Relaxed surfaces of AgTiW3V5 (Pmma)

Miller indices refer to the conventional cell with roughly a = 4.3 Å, b = 4.3 Å, c = 31.2 Å. A slab's termination, or an adsorbate's site, needn't be the most stable one. Unless it was free, the lattice is the bulk crystal's, which may come from another functional.

A (001) slab (4 Ag, 4 Ti, 20 V and 12 W atoms), relaxed in RPBE:
40
Lattice="4.3702 0 0 0 4.3794 0 0 0 44.9113" pbc="T T F"
Ag 3.278 0 7.319
Ag 1.093 2.19 7.339
Ti 1.093 0 9.313
Ti 3.278 2.19 9.294
W 3.278 0 10.93
V 1.093 2.19 10.967
V 1.093 0 12.441
W 3.278 2.19 12.465
V 3.278 0 14.006
V 1.093 2.19 14.001
W 1.093 0 15.515
V 3.278 2.19 15.537
W 3.278 0 17.081
V 1.093 2.19 17.051
V 1.093 0 18.603
V 3.278 2.19 18.594
V 3.278 0 20.117
W 1.093 2.19 20.117
W 1.093 0 21.679
V 3.278 2.19 21.657
W 3.278 0 23.232
V 1.093 2.19 23.255
V 1.093 0 24.794
W 3.278 2.19 24.794
V 3.278 0 26.308
V 1.093 2.19 26.317
W 1.093 0 27.83
V 3.278 2.19 27.861
W 3.278 0 29.396
V 1.093 2.19 29.374
V 1.093 0 30.905
V 3.278 2.19 30.911
W 1.093 2.19 32.446
V 3.278 0 32.47
V 3.278 2.19 33.944
W 1.093 0 33.981
Ti 3.278 0 35.598
Ti 1.093 2.19 35.617
Ag 1.093 0 37.592
Ag 3.278 2.19 37.572

A (001) slab with O added as an adsorbate (8 Ag, 1 O, 8 Ti, 40 V and 24 W atoms), relaxed in RPBE with the first 40 atoms held:
81
Lattice="4.3702 4.3794 0 -4.3702 4.3794 0 0 0 44.9113" pbc="T T F"
Ag 1.093 2.19 6.089
Ag -1.093 4.379 6.069
Ag 3.278 4.379 6.069
Ag 1.093 6.569 6.089
Ti -1.093 2.19 8.044
Ti -1.093 6.569 8.044
Ti -3.278 4.379 8.063
Ti 1.093 4.379 8.063
V 1.093 2.19 9.717
W -1.093 4.379 9.68
W 3.278 4.379 9.68
V 1.093 6.569 9.717
W -1.093 2.19 11.215
V -3.278 4.379 11.191
V 1.093 4.379 11.191
W -1.093 6.569 11.215
V 1.093 2.19 12.751
V -1.093 4.379 12.756
V 3.278 4.379 12.756
V 1.093 6.569 12.751
V -1.093 2.19 14.287
W -3.278 4.379 14.265
W 1.093 4.379 14.265
V -1.093 6.569 14.287
V 1.093 2.19 15.801
W -1.093 4.379 15.831
W 3.278 4.379 15.831
V 1.093 6.569 15.801
V -1.093 2.19 17.344
V -1.093 6.569 17.344
V -3.278 4.379 17.353
V 1.093 4.379 17.353
W 1.093 2.19 18.867
V -1.093 4.379 18.867
V 3.278 4.379 18.867
W 1.093 6.569 18.867
V -1.093 2.19 20.407
W -3.278 4.379 20.429
W 1.093 4.379 20.429
V -1.093 6.569 20.407
V 1.093 2.189 22.004
W -1.092 4.379 21.983
W 3.278 4.379 21.983
V 1.093 6.569 22.004
W -1.092 2.189 23.545
V -3.277 4.379 23.544
V 1.093 4.378 23.544
W -1.092 6.568 23.545
V 1.093 2.188 25.07
V -1.092 4.378 25.059
V 3.278 4.378 25.059
V 1.093 6.567 25.071
V -1.093 2.187 26.613
W -3.277 4.376 26.584
W 1.094 4.378 26.584
V -1.091 6.567 26.613
V 1.094 2.186 28.116
V 1.094 6.566 28.122
W -1.091 4.376 28.152
W 3.279 4.376 28.152
V -1.09 2.185 29.668
V -3.276 4.375 29.662
V 1.094 4.375 29.662
V -1.091 6.565 29.668
W 1.095 2.185 31.193
V -1.09 4.375 31.232
V 3.28 4.375 31.232
W 1.095 6.564 31.192
V -1.08 2.185 32.703
W -3.274 4.389 32.737
W 1.096 4.359 32.737
V -1.099 6.564 32.704
Ti -1.088 4.375 34.298
Ti 3.282 4.374 34.298
Ti 1.096 6.564 34.322
Ti 1.096 2.185 34.581
Ag -1.273 2.186 36.293
Ag -3.274 4.192 36.321
Ag 1.098 4.558 36.321
Ag -0.905 6.564 36.295
O 1.097 2.185 36.443
